Relaxed surfaces of YMg2Au3 (P-3m1)

Miller indices refer to the conventional cell with roughly a = 4.8 Å, c = 12.4 Å. A slab's termination, or an adsorbate's site, needn't be the most stable one. Unless it was free, the lattice is the bulk crystal's, which may come from another functional.

A (0001) slab with S added as an adsorbate (24 Au, 16 Mg, 1 S and 8 Y atoms), relaxed in RPBE with the first 26 atoms held:
49
Lattice="4.8135 8.3373 0 -4.8135 8.3373 0 0 0 27.7441" pbc="T T F"
Mg 0 8.279 6.766
Mg 0 16.617 6.766
Au -2.407 9.597 7.39
Au 2.407 9.597 7.39
Au 0 5.647 7.587
Au 0 13.984 7.587
Mg 0 2.745 8.068
Mg 0 11.082 8.068
Mg -2.407 6.986 8.474
Mg 2.407 6.986 8.474
Au -2.407 12.485 8.605
Au 2.407 12.485 8.605
Au 0 8.3 9.657
Au 0 16.637 9.657
Y -2.407 10.043 10.358
Y 2.407 10.043 10.358
Y 0 5.305 10.473
Y 0 13.643 10.473
Au -2.407 6.956 11.486
Au 2.407 6.956 11.486
Au 0 2.745 11.908
Au 0 11.082 11.908
Mg 0 8.229 12.502
Mg 0 16.566 12.502
Mg -2.407 4.277 12.742
Mg 2.407 4.277 12.742
Au -2.391 9.758 13.35
Au 2.39 9.759 13.35
Au 0 13.874 13.741
Au 0 5.545 13.817
Y -2.42 7.16 14.743
Y 2.42 7.16 14.742
Y 0 2.501 14.845
Y -0.001 10.875 14.872
Au -2.372 4.221 15.685
Au 2.371 4.222 15.685
Au -0.001 0.049 16.583
Au -0.001 8.393 16.564
Mg -0.001 13.898 16.798
Mg -0.001 5.573 16.922
Mg -2.356 9.791 17.063
Mg 2.354 9.791 17.061
Au -2.445 6.925 17.601
Au 2.443 6.926 17.601
Au -0.001 2.629 17.804
Au -0.001 11.326 17.906
Mg -2.366 4.284 18.561
Mg 2.365 4.285 18.561
S -0.001 4.609 19.421

A (0001) slab with S added as an adsorbate (24 Au, 16 Mg, 1 S and 8 Y atoms), relaxed in RPBE with the first 26 atoms held:
49
Lattice="4.8135 8.3373 0 -4.8135 8.3373 0 0 0 27.7441" pbc="T T F"
Mg 0 8.279 6.766
Mg 0 16.617 6.766
Au -2.407 9.597 7.39
Au 2.407 9.597 7.39
Au 0 5.647 7.587
Au 0 13.984 7.587
Mg 0 2.745 8.068
Mg 0 11.082 8.068
Mg -2.407 6.986 8.474
Mg 2.407 6.986 8.474
Au -2.407 12.485 8.605
Au 2.407 12.485 8.605
Au 0 8.3 9.657
Au 0 16.637 9.657
Y -2.407 10.043 10.358
Y 2.407 10.043 10.358
Y 0 5.305 10.473
Y 0 13.643 10.473
Au -2.407 6.956 11.486
Au 2.407 6.956 11.486
Au 0 2.745 11.908
Au 0 11.082 11.908
Mg 0 8.229 12.502
Mg 0 16.566 12.502
Mg -2.407 4.277 12.742
Mg 2.407 4.277 12.742
Au -2.41 9.735 13.282
Au 2.411 9.798 13.397
Au -0.01 5.574 13.749
Au -0.023 13.922 13.758
Y -2.396 7.229 14.812
Y 2.391 7.178 14.757
Y 0.088 2.487 14.908
Y -0.091 10.785 14.882
Au -2.376 4.148 15.514
Au 2.419 4.226 15.725
Au -4.748 8.333 16.598
Mg -0.004 5.482 16.738
Au 0 8.354 16.672
Mg 0.044 13.838 16.736
Mg 2.454 9.76 17.033
Au 2.431 6.866 17.643
Mg -2.384 9.651 17.624
Au -2.382 6.799 17.679
Au 0.105 11.206 17.792
Au -0.127 2.875 17.938
Mg 2.385 12.541 18.468
Mg -2.212 12.623 18.591
S -3.173 10.753 19.708

A (10-14) slab (24 Au, 16 Mg and 8 Y atoms), relaxed in RPBE with the first 24 atoms held:
48
Lattice="4.8135 0 0 0 20.8061 0 0 0 23.2596" pbc="T T F"
Au 2.407 2.062 10.143
Au 2.407 9.074 10.246
Mg 0 0.42 10.266
Y 0 3.929 10.322
Au 2.407 19.551 10.345
Mg 0 7.443 10.383
Y 0 10.956 10.444
Au 2.407 16.14 10.421
Mg 0 17.846 10.383
Au 2.407 5.811 10.52
Mg 0 14.466 10.5
Au 2.407 12.823 10.623
Au 0 19.527 12.636
Au 0 5.733 12.739
Y 2.407 0.588 12.815
Au 0 16.21 12.838
Mg 2.407 17.885 12.759
Mg 2.407 4.102 12.876
Y 2.407 7.615 12.938
Au 0 12.8 12.915
Mg 2.407 14.505 12.876
Au 0 2.47 13.014
Mg 2.407 11.125 12.994
Au 0 9.482 13.116
Au 0 5.326 7.659
Mg 2.407 3.719 7.825
Mg 2.407 0.313 7.919
Au 0 2.031 7.944
Y 2.407 7.223 7.911
Mg 2.407 10.842 7.939
Au 0 12.461 7.881
Au 0 9.135 8.03
Y 2.407 14.343 8.016
Mg 2.407 17.858 8.021
Au 0 19.49 8.013
Au 0 16.21 8.095
Au 2.407 2.409 15.23
Au 2.407 12.861 15.247
Mg 0 14.492 15.238
Au 2.407 16.141 15.164
Y 0 18.008 15.244
Mg 0 0.702 15.321
Y 0 4.322 15.349
Au 2.407 9.514 15.315
Mg 0 11.231 15.341
Mg 0 7.825 15.434
Au 2.407 19.89 15.378
Au 2.407 6.218 15.601

A (10-14) slab (24 Au, 16 Mg and 8 Y atoms), relaxed in RPBE with the first 24 atoms held:
48
Lattice="4.8135 0 0 0 20.8061 0 0 0 23.2596" pbc="T T F"
Au 0 5.326 6.409
Mg 2.407 3.719 6.575
Au 0 12.461 6.631
Mg 2.407 0.313 6.669
Au 0 2.031 6.694
Y 2.407 7.223 6.661
Mg 2.407 10.842 6.689
Au 0 9.135 6.78
Y 2.407 14.343 6.766
Au 0 16.21 6.845
Mg 2.407 17.858 6.771
Au 0 19.49 6.763
Au 2.407 2.062 8.893
Mg 0 0.42 9.016
Au 2.407 9.074 8.996
Y 0 3.929 9.072
Mg 0 7.443 9.133
Mg 0 17.846 9.133
Au 2.407 19.551 9.095
Y 0 10.956 9.194
Au 2.407 16.14 9.171
Au 2.407 5.811 9.27
Mg 0 14.466 9.25
Au 2.407 12.823 9.373
Y 2.407 0.602 11.538
Au 0 5.705 11.485
Au 0 19.495 11.469
Mg 2.407 4.065 11.581
Au 0 12.843 11.585
Mg 2.407 14.534 11.602
Au 0 16.224 11.576
Mg 2.407 17.868 11.557
Mg 2.407 11.117 11.687
Au 0 2.485 11.773
Y 2.407 7.551 11.783
Au 0 9.442 11.779
Mg 0 0.667 14.033
Au 2.407 2.415 13.955
Mg 0 11.228 13.996
Au 2.407 12.842 13.951
Mg 0 14.458 13.966
Au 2.407 16.079 13.956
Y 0 17.937 14.048
Au 2.407 19.796 14.02
Y 0 4.359 14.087
Au 2.407 9.558 14.058
Mg 0 7.88 14.234
Au 2.407 6.265 14.467

A (10-14) slab with H added as an adsorbate (48 Au, 1 H, 32 Mg and 16 Y atoms), relaxed in RPBE with the first 48 atoms held:
97
Lattice="9.6271 0 0 0 20.8061 0 0 0 23.2596" pbc="T T F"
Au 0 5.326 6.409
Au 4.814 5.326 6.409
Mg 2.407 3.719 6.575
Mg 7.22 3.719 6.575
Au 0 12.461 6.631
Au 4.814 12.461 6.631
Mg 2.407 0.313 6.669
Mg 7.22 0.313 6.669
Au 0 2.031 6.694
Au 4.814 2.031 6.694
Y 2.407 7.223 6.661
Y 7.22 7.223 6.661
Mg 2.407 10.842 6.689
Mg 7.22 10.842 6.689
Au 0 9.135 6.78
Au 4.814 9.135 6.78
Y 2.407 14.343 6.766
Y 7.22 14.343 6.766
Au 0 16.21 6.845
Au 4.814 16.21 6.845
Mg 2.407 17.858 6.771
Mg 7.22 17.858 6.771
Au 0 19.49 6.763
Au 4.814 19.49 6.763
Au 2.407 2.062 8.893
Au 7.22 2.062 8.893
Mg 0 0.42 9.016
Mg 4.814 0.42 9.016
Au 2.407 9.074 8.996
Au 7.22 9.074 8.996
Y 0 3.929 9.072
Y 4.814 3.929 9.072
Mg 0 7.443 9.133
Mg 4.814 7.443 9.133
Mg 0 17.846 9.133
Mg 4.814 17.846 9.133
Au 2.407 19.551 9.095
Au 7.22 19.551 9.095
Y 0 10.956 9.194
Y 4.814 10.956 9.194
Au 2.407 16.14 9.171
Au 7.22 16.14 9.171
Au 2.407 5.811 9.27
Au 7.22 5.811 9.27
Mg 0 14.466 9.25
Mg 4.814 14.466 9.25
Au 2.407 12.823 9.373
Au 7.22 12.823 9.373
Au 4.836 5.7 11.441
Y 2.394 0.612 11.541
Y 7.219 0.611 11.545
Au 0.008 5.747 11.538
Au 4.807 19.512 11.462
Au 9.619 19.505 11.456
Mg 2.39 4.091 11.59
Mg 7.231 4.1 11.61
Au 4.814 12.845 11.588
Au 9.625 12.852 11.594
Mg 2.404 14.537 11.605
Mg 7.216 14.536 11.598
Au 4.807 16.226 11.61
Au 9.62 16.229 11.608
Mg 2.402 17.874 11.56
Mg 7.211 17.871 11.553
Mg 2.404 11.128 11.681
Mg 7.231 11.125 11.69
Au 4.807 2.501 11.79
Au 9.619 2.522 11.811
Y 2.465 7.553 11.771
Y 7.204 7.584 11.751
Au 0.025 9.422 11.775
Au 4.816 9.496 11.819
Au 2.386 2.441 13.946
Au 2.398 16.119 13.925
Au 7.212 16.098 13.927
Mg 4.789 0.683 14.04
Au 7.203 2.441 13.955
Au 2.377 9.567 14.038
Mg 9.611 11.221 14.002
Mg 4.806 11.252 14.028
Au 2.395 12.831 13.962
Au 7.215 12.843 13.96
Mg 4.798 14.484 13.963
Mg 9.625 14.482 13.965
Au 2.396 19.811 14.028
Mg 9.623 0.68 14.051
Y 4.759 4.415 14.071
Y 9.618 4.412 14.148
Au 7.212 9.551 14.065
Y 4.817 17.962 14.06
Y 9.604 17.965 14.058
Au 7.208 19.855 14.06
Mg 9.599 7.844 14.233
Mg 4.765 7.887 14.252
Au 7.126 6.281 14.403
Au 2.451 6.295 14.569
H 0.654 6.223 15.319

A (10-14) slab with H added as an adsorbate (48 Au, 1 H, 32 Mg and 16 Y atoms), relaxed in RPBE with the first 48 atoms held:
97
Lattice="9.6271 0 0 0 20.8061 0 0 0 23.2596" pbc="T T F"
Au 0 5.326 6.409
Au 4.814 5.326 6.409
Mg 2.407 3.719 6.575
Mg 7.22 3.719 6.575
Au 0 12.461 6.631
Au 4.814 12.461 6.631
Mg 2.407 0.313 6.669
Mg 7.22 0.313 6.669
Au 0 2.031 6.694
Au 4.814 2.031 6.694
Y 2.407 7.223 6.661
Y 7.22 7.223 6.661
Mg 2.407 10.842 6.689
Mg 7.22 10.842 6.689
Au 0 9.135 6.78
Au 4.814 9.135 6.78
Y 2.407 14.343 6.766
Y 7.22 14.343 6.766
Au 0 16.21 6.845
Au 4.814 16.21 6.845
Mg 2.407 17.858 6.771
Mg 7.22 17.858 6.771
Au 0 19.49 6.763
Au 4.814 19.49 6.763
Au 2.407 2.062 8.893
Au 7.22 2.062 8.893
Mg 0 0.42 9.016
Mg 4.814 0.42 9.016
Au 2.407 9.074 8.996
Au 7.22 9.074 8.996
Y 0 3.929 9.072
Y 4.814 3.929 9.072
Mg 0 7.443 9.133
Mg 4.814 7.443 9.133
Mg 0 17.846 9.133
Mg 4.814 17.846 9.133
Au 2.407 19.551 9.095
Au 7.22 19.551 9.095
Y 0 10.956 9.194
Y 4.814 10.956 9.194
Au 2.407 16.14 9.171
Au 7.22 16.14 9.171
Au 2.407 5.811 9.27
Au 7.22 5.811 9.27
Mg 0 14.466 9.25
Mg 4.814 14.466 9.25
Au 2.407 12.823 9.373
Au 7.22 12.823 9.373
Y 2.407 0.656 11.545
Mg 7.22 3.974 11.454
Au 4.835 5.697 11.538
Au 9.606 5.697 11.538
Mg 7.22 17.836 11.464
Mg 2.407 17.865 11.523
Au 0.023 19.507 11.457
Au 4.791 19.507 11.457
Y 7.22 0.521 11.593
Au 0.002 12.853 11.592
Au 4.811 12.853 11.592
Mg 7.22 14.521 11.576
Mg 2.407 14.558 11.638
Au 4.815 16.215 11.617
Au 9.626 16.215 11.617
Mg 2.407 4.154 11.652
Y 2.407 7.6 11.713
Mg 2.407 11.149 11.659
Mg 7.22 11.145 11.691
Y 7.22 7.547 11.819
Au 4.83 9.483 11.811
Au 9.611 9.483 11.811
Au 4.816 2.52 11.857
Au 9.624 2.52 11.857
Au 7.22 15.968 13.941
Au 2.407 16.341 13.916
Au 2.407 19.587 13.868
Mg 0.171 0.672 14.044
Mg 4.643 0.672 14.044
Au 7.22 2.221 14.033
Au 2.407 2.673 13.978
Au 2.407 9.639 14.008
Mg 4.834 11.263 14.027
Mg 9.606 11.263 14.027
Au 2.407 12.808 13.968
Au 7.22 12.891 13.979
Mg 0.086 14.512 13.967
Mg 4.728 14.512 13.967
Y 5.023 18.012 14.049
Y 9.418 18.012 14.049
Au 7.22 9.645 14.081
Y 5.141 4.393 14.175
Y 9.299 4.393 14.175
Au 2.407 5.851 14.167
Mg 0.169 7.844 14.192
Mg 4.645 7.844 14.192
Au 7.22 20.124 14.362
Au 7.22 6.683 14.633
H 7.22 3.678 15.193

A (10-14) slab with H added as an adsorbate (48 Au, 1 H, 32 Mg and 16 Y atoms), relaxed in RPBE with the first 48 atoms held:
97
Lattice="9.6271 0 0 0 20.8061 0 0 0 23.2596" pbc="T T F"
Au 0 5.326 6.409
Au 4.814 5.326 6.409
Mg 2.407 3.719 6.575
Mg 7.22 3.719 6.575
Au 0 12.461 6.631
Au 4.814 12.461 6.631
Mg 2.407 0.313 6.669
Mg 7.22 0.313 6.669
Au 0 2.031 6.694
Au 4.814 2.031 6.694
Y 2.407 7.223 6.661
Y 7.22 7.223 6.661
Mg 2.407 10.842 6.689
Mg 7.22 10.842 6.689
Au 0 9.135 6.78
Au 4.814 9.135 6.78
Y 2.407 14.343 6.766
Y 7.22 14.343 6.766
Au 0 16.21 6.845
Au 4.814 16.21 6.845
Mg 2.407 17.858 6.771
Mg 7.22 17.858 6.771
Au 0 19.49 6.763
Au 4.814 19.49 6.763
Au 2.407 2.062 8.893
Au 7.22 2.062 8.893
Mg 0 0.42 9.016
Mg 4.814 0.42 9.016
Au 2.407 9.074 8.996
Au 7.22 9.074 8.996
Y 0 3.929 9.072
Y 4.814 3.929 9.072
Mg 0 7.443 9.133
Mg 4.814 7.443 9.133
Mg 0 17.846 9.133
Mg 4.814 17.846 9.133
Au 2.407 19.551 9.095
Au 7.22 19.551 9.095
Y 0 10.956 9.194
Y 4.814 10.956 9.194
Au 2.407 16.14 9.171
Au 7.22 16.14 9.171
Au 2.407 5.811 9.27
Au 7.22 5.811 9.27
Mg 0 14.466 9.25
Mg 4.814 14.466 9.25
Au 2.407 12.823 9.373
Au 7.22 12.823 9.373
Mg 7.204 17.818 11.444
Au 0.002 19.478 11.392
Au 4.803 19.518 11.431
Mg 7.217 3.967 11.488
Au 4.816 5.701 11.483
Au 9.611 5.691 11.52
Mg 2.413 17.882 11.533
Y 2.376 0.612 11.551
Au 4.809 12.858 11.594
Au 9.624 12.853 11.598
Mg 7.218 14.522 11.574
Mg 2.4 14.559 11.647
Au 0.008 16.219 11.629
Au 4.796 16.212 11.624
Y 7.242 0.486 11.651
Mg 2.397 4.113 11.683
Y 2.403 7.605 11.718
Mg 2.403 11.14 11.664
Mg 7.214 11.138 11.709
Au 4.797 2.45 11.756
Au 9.621 2.458 11.789
Y 7.211 7.52 11.828
Au 4.833 9.472 11.8
Au 9.596 9.47 11.807
Au 7.211 16.033 13.906
Au 2.396 16.391 13.907
Au 2.382 19.646 13.932
Au 7.16 2.319 14.001
Au 2.396 9.627 14.019
Mg 4.845 11.261 14.016
Mg 9.578 11.26 14.02
Au 2.398 12.801 13.966
Au 7.213 12.921 13.966
Mg 0.076 14.54 13.969
Mg 4.719 14.535 13.968
Y 5.022 18.084 14.024
Y 9.39 18.107 14.015
Mg 4.603 0.741 14.104
Au 2.463 2.687 14.119
Y 5.006 4.379 14.082
Au 7.212 9.549 14.078
Mg 0.188 0.824 14.229
Y 9.413 4.307 14.152
Au 2.388 5.945 14.18
Mg 0.115 7.841 14.201
Mg 4.681 7.856 14.209
Au 7.216 20.231 14.475
Au 7.222 6.501 14.62
H 0.868 2.584 15.189

A (10-14) slab with H added as an adsorbate (48 Au, 1 H, 32 Mg and 16 Y atoms), relaxed in RPBE with the first 48 atoms held:
97
Lattice="9.6271 0 0 0 20.8061 0 0 0 23.2596" pbc="T T F"
Au 0 5.326 6.409
Au 4.814 5.326 6.409
Mg 2.407 3.719 6.575
Mg 7.22 3.719 6.575
Au 0 12.461 6.631
Au 4.814 12.461 6.631
Mg 2.407 0.313 6.669
Mg 7.22 0.313 6.669
Au 0 2.031 6.694
Au 4.814 2.031 6.694
Y 2.407 7.223 6.661
Y 7.22 7.223 6.661
Mg 2.407 10.842 6.689
Mg 7.22 10.842 6.689
Au 0 9.135 6.78
Au 4.814 9.135 6.78
Y 2.407 14.343 6.766
Y 7.22 14.343 6.766
Au 0 16.21 6.845
Au 4.814 16.21 6.845
Mg 2.407 17.858 6.771
Mg 7.22 17.858 6.771
Au 0 19.49 6.763
Au 4.814 19.49 6.763
Au 2.407 2.062 8.893
Au 7.22 2.062 8.893
Mg 0 0.42 9.016
Mg 4.814 0.42 9.016
Au 2.407 9.074 8.996
Au 7.22 9.074 8.996
Y 0 3.929 9.072
Y 4.814 3.929 9.072
Mg 0 7.443 9.133
Mg 4.814 7.443 9.133
Mg 0 17.846 9.133
Mg 4.814 17.846 9.133
Au 2.407 19.551 9.095
Au 7.22 19.551 9.095
Y 0 10.956 9.194
Y 4.814 10.956 9.194
Au 2.407 16.14 9.171
Au 7.22 16.14 9.171
Au 2.407 5.811 9.27
Au 7.22 5.811 9.27
Mg 0 14.466 9.25
Mg 4.814 14.466 9.25
Au 2.407 12.823 9.373
Au 7.22 12.823 9.373
Au 0 19.432 11.317
Au 4.814 5.715 11.442
Au 4.814 19.568 11.419
Au 0 5.678 11.52
Mg 2.439 17.859 11.498
Mg 7.188 17.859 11.498
Y 2.303 0.526 11.635
Y 7.324 0.526 11.635
Mg 2.406 4.046 11.554
Mg 7.221 4.046 11.554
Au 0 12.864 11.601
Au 4.814 12.863 11.591
Mg 2.404 14.541 11.604
Mg 7.223 14.541 11.604
Au 0 16.233 11.63
Au 4.814 16.213 11.628
Au 4.814 2.367 11.66
Mg 2.408 11.133 11.689
Mg 7.219 11.133 11.689
Y 2.406 7.549 11.794
Y 7.221 7.549 11.794
Au 0 9.472 11.804
Au 4.814 9.468 11.796
Au 0 2.511 11.882
Au 2.52 2.478 13.899
Au 7.107 2.478 13.899
Au 2.401 16.238 13.861
Au 7.226 16.238 13.861
Y 4.814 4.43 14.019
Mg 0 11.273 14.014
Mg 4.814 11.273 14.01
Au 2.407 12.875 13.959
Au 7.22 12.875 13.959
Mg 4.814 14.548 13.963
Mg 0 14.561 13.964
Y 4.814 18.125 13.999
Y 0 18.196 13.976
Mg 4.814 0.755 14.079
Au 2.404 9.592 14.055
Au 7.223 9.592 14.055
Y 0 4.331 14.248
Mg 0 7.895 14.235
Mg 4.814 7.92 14.256
Au 2.368 20.098 14.349
Au 7.259 20.098 14.349
Mg 0 1.016 14.504
Au 2.405 6.31 14.483
Au 7.222 6.31 14.483
H 0 2.641 15.579

A (10-14) slab (48 Au, 32 Mg and 16 Y atoms), relaxed in RPBE with the first 48 atoms held:
96
Lattice="9.6271 0 0 0 20.8061 0 0 0 23.2596" pbc="T T F"
Au 0 5.326 6.409
Au 4.814 5.326 6.409
Mg 2.407 3.719 6.575
Mg 7.22 3.719 6.575
Au 0 12.461 6.631
Au 4.814 12.461 6.631
Mg 2.407 0.313 6.669
Mg 7.22 0.313 6.669
Au 0 2.031 6.694
Au 4.814 2.031 6.694
Y 2.407 7.223 6.661
Y 7.22 7.223 6.661
Mg 2.407 10.842 6.689
Mg 7.22 10.842 6.689
Au 0 9.135 6.78
Au 4.814 9.135 6.78
Y 2.407 14.343 6.766
Y 7.22 14.343 6.766
Au 0 16.21 6.845
Au 4.814 16.21 6.845
Mg 2.407 17.858 6.771
Mg 7.22 17.858 6.771
Au 0 19.49 6.763
Au 4.814 19.49 6.763
Au 2.407 2.062 8.893
Au 7.22 2.062 8.893
Mg 0 0.42 9.016
Mg 4.814 0.42 9.016
Au 2.407 9.074 8.996
Au 7.22 9.074 8.996
Y 0 3.929 9.072
Y 4.814 3.929 9.072
Mg 0 7.443 9.133
Mg 4.814 7.443 9.133
Mg 0 17.846 9.133
Mg 4.814 17.846 9.133
Au 2.407 19.551 9.095
Au 7.22 19.551 9.095
Y 0 10.956 9.194
Y 4.814 10.956 9.194
Au 2.407 16.14 9.171
Au 7.22 16.14 9.171
Au 2.407 5.811 9.27
Au 7.22 5.811 9.27
Mg 0 14.466 9.25
Mg 4.814 14.466 9.25
Au 2.407 12.823 9.373
Au 7.22 12.823 9.373
Mg 7.22 17.817 11.439
Au 0.006 19.5 11.433
Au 4.808 19.5 11.433
Mg 7.22 3.971 11.484
Au 4.829 5.701 11.503
Au 9.611 5.701 11.503
Mg 2.407 17.875 11.53
Y 7.22 0.499 11.638
Y 2.407 0.62 11.561
Mg 2.407 4.142 11.635
Au 0.002 12.857 11.595
Au 4.812 12.857 11.595
Mg 7.22 14.524 11.579
Mg 2.407 14.559 11.647
Au 0.009 16.221 11.619
Au 4.805 16.221 11.619
Y 2.407 7.595 11.726
Mg 2.407 11.138 11.661
Mg 7.22 11.138 11.708
Au 0.002 2.474 11.791
Au 4.812 2.474 11.791
Y 7.22 7.53 11.823
Au 4.834 9.471 11.803
Au 9.606 9.471 11.803
Au 7.22 15.999 13.935
Au 2.407 16.382 13.917
Au 2.407 19.591 13.916
Au 7.22 2.321 14.042
Au 2.407 2.623 13.953
Au 2.407 9.626 14.02
Mg 4.851 11.259 14.018
Mg 9.59 11.259 14.018
Au 2.407 12.796 13.964
Au 7.22 12.91 13.972
Mg 0.092 14.531 13.97
Mg 4.722 14.531 13.97
Y 5.045 18.061 14.033
Y 9.395 18.061 14.033
Mg 0.188 0.702 14.092
Mg 4.626 0.702 14.092
Y 5.014 4.364 14.105
Y 9.426 4.364 14.105
Au 7.22 9.558 14.077
Au 2.407 5.938 14.223
Mg 0.121 7.856 14.209
Mg 4.692 7.856 14.209
Au 7.22 20.212 14.47
Au 7.22 6.486 14.6

A (10-14) slab with S added as an adsorbate (48 Au, 32 Mg, 1 S and 16 Y atoms), relaxed in RPBE with the first 48 atoms held:
97
Lattice="9.6271 0 0 0 20.8061 0 0 0 23.2596" pbc="T T F"
Au 0 5.326 6.409
Au 4.814 5.326 6.409
Mg 2.407 3.719 6.575
Mg 7.22 3.719 6.575
Au 0 12.461 6.631
Au 4.814 12.461 6.631
Mg 2.407 0.313 6.669
Mg 7.22 0.313 6.669
Au 0 2.031 6.694
Au 4.814 2.031 6.694
Y 2.407 7.223 6.661
Y 7.22 7.223 6.661
Mg 2.407 10.842 6.689
Mg 7.22 10.842 6.689
Au 0 9.135 6.78
Au 4.814 9.135 6.78
Y 2.407 14.343 6.766
Y 7.22 14.343 6.766
Au 0 16.21 6.845
Au 4.814 16.21 6.845
Mg 2.407 17.858 6.771
Mg 7.22 17.858 6.771
Au 0 19.49 6.763
Au 4.814 19.49 6.763
Au 2.407 2.062 8.893
Au 7.22 2.062 8.893
Mg 0 0.42 9.016
Mg 4.814 0.42 9.016
Au 2.407 9.074 8.996
Au 7.22 9.074 8.996
Y 0 3.929 9.072
Y 4.814 3.929 9.072
Mg 0 7.443 9.133
Mg 4.814 7.443 9.133
Mg 0 17.846 9.133
Mg 4.814 17.846 9.133
Au 2.407 19.551 9.095
Au 7.22 19.551 9.095
Y 0 10.956 9.194
Y 4.814 10.956 9.194
Au 2.407 16.14 9.171
Au 7.22 16.14 9.171
Au 2.407 5.811 9.27
Au 7.22 5.811 9.27
Mg 0 14.466 9.25
Mg 4.814 14.466 9.25
Au 2.407 12.823 9.373
Au 7.22 12.823 9.373
Y 7.222 0.646 11.535
Mg 2.409 3.986 11.489
Mg 2.409 17.824 11.466
Mg 7.222 17.851 11.521
Au 4.837 19.494 11.468
Au 9.608 19.493 11.468
Y 2.408 0.509 11.572
Au 0.045 5.695 11.585
Au 4.772 5.695 11.586
Au 4.821 12.851 11.583
Au 9.623 12.85 11.583
Mg 2.409 14.516 11.59
Mg 7.223 14.55 11.636
Au 0.004 16.202 11.615
Au 4.814 16.201 11.615
Mg 7.222 4.149 11.668
Y 7.223 7.602 11.693
Mg 2.409 11.131 11.709
Mg 7.222 11.147 11.656
Y 2.409 7.574 11.792
Au 0.002 9.485 11.782
Au 4.816 9.484 11.782
Au 0.002 2.512 11.857
Au 4.816 2.512 11.857
Au 2.41 2.173 13.921
Au 7.224 16.318 13.915
Au 7.224 19.559 13.855
Mg 4.984 0.625 14.03
Mg 9.462 0.625 14.03
Au 7.223 2.582 13.971
Au 7.224 9.617 13.999
Mg 0.034 11.237 14.008
Mg 4.787 11.237 14.007
Au 7.224 12.785 13.965
Au 2.411 12.863 13.974
Mg 4.906 14.486 13.963
Mg 9.542 14.486 13.963
Au 2.41 15.933 13.98
Mg 4.961 7.835 14.135
Mg 9.485 7.835 14.135
Au 2.411 9.582 14.101
Y 0.208 17.976 14.056
Y 4.612 17.977 14.055
Au 7.223 5.893 14.154
Y 0.232 4.319 14.264
Y 4.587 4.319 14.264
Au 2.41 20.072 14.361
Au 2.41 6.759 14.658
S 2.41 4.41 15.819

A (10-14) slab with S added as an adsorbate (48 Au, 32 Mg, 1 S and 16 Y atoms), relaxed in RPBE with the first 48 atoms held:
97
Lattice="9.6271 0 0 0 20.8061 0 0 0 23.2596" pbc="T T F"
Au 0 5.326 6.409
Au 4.814 5.326 6.409
Mg 2.407 3.719 6.575
Mg 7.22 3.719 6.575
Au 0 12.461 6.631
Au 4.814 12.461 6.631
Mg 2.407 0.313 6.669
Mg 7.22 0.313 6.669
Au 0 2.031 6.694
Au 4.814 2.031 6.694
Y 2.407 7.223 6.661
Y 7.22 7.223 6.661
Mg 2.407 10.842 6.689
Mg 7.22 10.842 6.689
Au 0 9.135 6.78
Au 4.814 9.135 6.78
Y 2.407 14.343 6.766
Y 7.22 14.343 6.766
Au 0 16.21 6.845
Au 4.814 16.21 6.845
Mg 2.407 17.858 6.771
Mg 7.22 17.858 6.771
Au 0 19.49 6.763
Au 4.814 19.49 6.763
Au 2.407 2.062 8.893
Au 7.22 2.062 8.893
Mg 0 0.42 9.016
Mg 4.814 0.42 9.016
Au 2.407 9.074 8.996
Au 7.22 9.074 8.996
Y 0 3.929 9.072
Y 4.814 3.929 9.072
Mg 0 7.443 9.133
Mg 4.814 7.443 9.133
Mg 0 17.846 9.133
Mg 4.814 17.846 9.133
Au 2.407 19.551 9.095
Au 7.22 19.551 9.095
Y 0 10.956 9.194
Y 4.814 10.956 9.194
Au 2.407 16.14 9.171
Au 7.22 16.14 9.171
Au 2.407 5.811 9.27
Au 7.22 5.811 9.27
Mg 0 14.466 9.25
Mg 4.814 14.466 9.25
Au 2.407 12.823 9.373
Au 7.22 12.823 9.373
Au 4.822 5.723 11.392
Mg 7.221 17.83 11.448
Au 4.816 19.49 11.428
Au 9.618 19.52 11.436
Y 2.423 0.602 11.545
Mg 2.383 4.079 11.544
Au 9.623 5.744 11.507
Mg 2.399 17.888 11.53
Y 7.198 0.532 11.642
Mg 7.236 4.043 11.551
Au 0.009 12.85 11.59
Au 4.802 12.861 11.586
Mg 7.22 14.531 11.565
Mg 2.404 14.572 11.632
Au 0.007 16.235 11.617
Au 4.802 16.231 11.615
Au 9.611 2.439 11.745
Mg 2.401 11.112 11.653
Mg 7.226 11.137 11.683
Au 4.818 2.506 11.82
Y 7.201 7.546 11.822
Au 0.001 9.418 11.814
Au 4.813 9.479 11.819
Y 2.439 7.528 11.858
Au 2.412 2.531 13.896
Au 2.404 12.824 13.937
Au 7.217 16.03 13.905
Au 2.407 16.382 13.906
Au 2.408 19.628 13.934
Au 7.197 2.457 13.97
Y 4.818 4.543 14.023
Mg 4.837 11.308 14.013
Mg 9.59 11.305 14.002
Au 7.214 12.937 13.952
Mg 0.084 14.55 13.952
Mg 4.722 14.553 13.96
Y 5.03 18.071 14.04
Y 9.408 18.073 14.036
Mg 0.142 0.707 14.07
Mg 4.662 0.713 14.096
Y 9.596 4.409 14.147
Au 7.213 9.633 14.071
Au 2.391 9.668 14.061
Mg 4.794 7.993 14.294
Mg 9.615 8.083 14.397
Au 7.211 20.237 14.441
Au 7.085 6.434 14.605
Au 2.563 6.42 14.68
S 0.206 6.224 15.971
